Relaxed surfaces of Mg4Pt2H (I-42m)

Miller indices refer to the conventional cell with roughly a = 6.4 Å, c = 5.4 Å. A slab's termination, or an adsorbate's site, needn't be the most stable one. Unless it was free, the lattice is the bulk crystal's, which may come from another functional.

A (110) slab (6 H, 24 Mg and 12 Pt atoms), relaxed in PBEsol with the first 20 atoms held:
42
Lattice="5.2866 0 0 -0.427 9.3903 0 0 0 27.869" pbc="T T F"
H 0 0 11.676
Mg 1.782 2.718 11.676
Mg 4.483 4.362 11.676
H 2.43 4.695 11.676
Mg 4.212 7.413 11.676
Mg 1.627 9.057 11.676
Mg 4.584 1.155 13.258
Mg 1.727 5.85 13.258
Pt 1.929 1.174 13.934
Pt 0.501 3.521 13.934
Pt 4.359 5.869 13.934
Pt 2.931 8.217 13.934
Mg 3.155 3.503 14.611
Mg 0.299 8.198 14.611
Mg 3.21 0.371 16.193
Mg 0.625 2.014 16.193
H 3.858 2.348 16.193
Mg 0.353 5.066 16.193
Mg 3.055 6.71 16.193
H 1.001 7.043 16.193
H 1.808 5.743 6.194
Mg 0.504 4.98 7.324
Mg 3.01 6.678 7.314
Mg 0.289 8.225 8.735
Mg 3.181 3.488 8.789
Pt 0.523 3.443 9.43
Pt 4.421 5.876 9.353
Pt 2.868 8.195 9.434
Pt 1.994 1.175 9.521
Mg 4.623 1.103 10.043
Mg 1.755 5.816 10.128
Mg 3.203 3.474 17.737
Mg 0.348 8.147 17.828
Pt 1.962 1.098 18.438
Pt 4.305 5.852 18.437
Pt 3.005 8.218 18.351
Pt 0.583 3.529 18.506
Mg 4.622 1.141 19.075
Mg 1.727 5.876 19.14
Mg 1.962 2.647 20.536
Mg 4.468 4.334 20.55
H 3.301 3.356 21.665

A (110) slab (3 H, 12 Mg and 6 Pt atoms), relaxed in PBEsol with the first 7 atoms held:
21
Lattice="5.2866 0 0 -2.4298 4.6952 0 0 0 26.2878" pbc="T T F"
Mg 0.726 1.192 11.676
Pt 3.358 1.174 12.353
Pt -0.501 3.521 12.353
Mg 2.154 3.54 13.03
H 0 0 14.611
Mg 2.054 0.333 14.611
Mg -0.648 1.977 14.611
Mg 2.146 3.527 7.228
Pt 3.41 1.171 7.915
Pt -0.527 3.566 7.915
Mg 0.752 1.235 8.452
H 1.434 2.356 10.131
Mg 3.482 2.675 10.095
Mg 0.775 4.322 10.095
Mg 2.188 3.597 16.152
Pt 3.339 1.237 16.898
Pt -0.437 3.534 16.898
Mg 0.735 1.209 17.564
Mg 3.45 2.799 18.999
Mg 0.9 4.351 18.999
H 2.278 3.744 20.121

A (211) slab (5 H, 20 Mg and 10 Pt atoms), relaxed in PBEsol with the first 12 atoms held:
35
Lattice="5.2866 0 0 -1.0014 8.3665 0 0 0 25.7253" pbc="T T F"
Mg 0.625 0.742 10.782
H 3.858 0.462 10.962
Pt 3.358 4.645 10.962
Pt 1.929 2.669 12.229
Mg -0.648 6.54 12.429
Mg 4.584 3.05 12.789
Mg 3.155 0.343 12.916
Mg 2.054 5.156 13.316
Pt 0.501 0.693 13.496
H 0 4.876 13.496
Pt 3.358 7.083 14.764
Mg 1.782 2.588 14.964
H 2.13 4.692 6.982
Mg 1.094 2.66 7.35
Pt 3.761 2.192 7.491
Mg 1.048 6.183 7.487
Mg 3.746 8.216 7.851
Mg 3.684 4.659 8.242
Pt 2.044 0.29 8.391
Pt -0.394 6.598 9.649
Mg 3.205 2.139 9.971
Mg 2.241 7.025 10.24
Mg 0.728 4.267 10.376
Mg 4.597 4.742 15.409
Mg 0.721 7.492 15.377
Mg 4.432 1.206 15.816
H 2.406 0.943 15.985
Pt 1.966 5.122 16.05
Pt 0.506 3.15 17.26
Mg 3.185 7.065 17.549
Mg 3.179 3.622 17.963
Mg 1.757 0.844 18.114
Mg 0.491 5.602 18.209
Pt 4.37 1.204 18.368
H 3.953 5.594 18.734

A (321) slab (7 H, 28 Mg and 14 Pt atoms), relaxed in PBEsol with the first 18 atoms held:
49
Lattice="5.2866 0 0 1.8554 12.5768 0 0 0 25.9892" pbc="T T F"
Mg 6.339 11.749 11.122
Pt 3.358 5.15 11.242
H 4.285 11.438 11.242
Mg 4.584 2.733 11.447
Mg 6.012 5.411 11.867
Pt 1.929 2.959 12.085
Mg 6.067 8.902 12.218
Mg 3.482 7.367 12.808
Pt 0.501 0.768 12.928
H 1.428 7.056 12.928
Mg 3.582 10.928 13.133
Mg 3.155 1.029 13.553
Pt 6.214 11.154 13.771
Mg 3.21 4.52 13.904
Mg 0.625 2.985 14.494
H 3.858 2.674 14.614
Pt 4.786 8.963 14.614
Mg 6.012 6.546 14.819
H 3.809 8.725 6.426
Mg 2.433 9.702 7.247
Mg 4.932 8.12 7.816
Mg 5.171 11.544 8.085
Pt 2.303 1.319 8.191
Mg 4.918 1.801 8.153
H 0.579 3.745 8.24
Pt 2.461 11.862 8.699
Mg 4.737 5.11 8.977
Mg 2.146 3.538 9.463
Pt 6.345 9.574 9.489
Mg 2.156 7.127 9.733
Mg 3.674 9.865 10.174
Pt 4.765 7.373 10.333
Mg 1.788 0.719 10.619
Mg 2.156 9.223 15.277
Pt 3.396 6.771 15.504
Mg 0.338 0.134 15.585
Mg 4.876 11.186 16.144
H 2.84 10.859 16.238
Pt 1.912 4.582 16.286
Mg 3.212 2.252 16.573
Pt 0.565 2.365 17.066
Mg 4.632 4.906 17.069
Mg 4.626 8.377 17.331
Mg 1.933 6.801 17.707
Pt 4.327 0.232 17.884
Mg 2.136 10.372 18.238
H 5.41 6.759 18.263
Mg 1.667 0.445 18.535
Pt 4.753 10.66 18.658

A (101) slab (4 H, 16 Mg and 8 Pt atoms), relaxed in PBEsol with the first 12 atoms held:
28
Lattice="5.2866 0 0 -1.4284 5.09 0 0 0 29.5254" pbc="T T F"
Pt -0.501 4.387 11.655
Mg 2.154 4.979 11.984
Mg 3.582 2.695 13.442
H 4.285 0.759 13.738
Pt 0.928 3.304 13.738
Mg 1.052 0.605 14.033
Mg 2.209 4.937 15.492
Pt 2.356 2.221 15.821
Mg -0.276 2.813 16.15
Mg 1.153 0.529 17.608
Pt 3.785 1.139 17.904
H 0.427 3.684 17.904
Mg 3.109 4.13 7.205
Pt 3.373 1.52 7.607
Mg 0.753 1.952 7.685
Mg 0.733 4.818 9.268
Pt 4.819 0.353 9.557
H 1.451 2.891 9.643
Mg 3.465 2.758 9.905
Mg 0.792 2.006 11.321
Mg 2.474 3.534 18.202
Mg -0.215 2.77 19.618
Pt 5.203 0.071 19.984
Mg 2.618 0.704 20.37
Mg 2.647 3.451 21.925
Pt 0.03 3.979 21.897
H 3.282 1.598 22.091
Mg 0.093 1.38 22.308
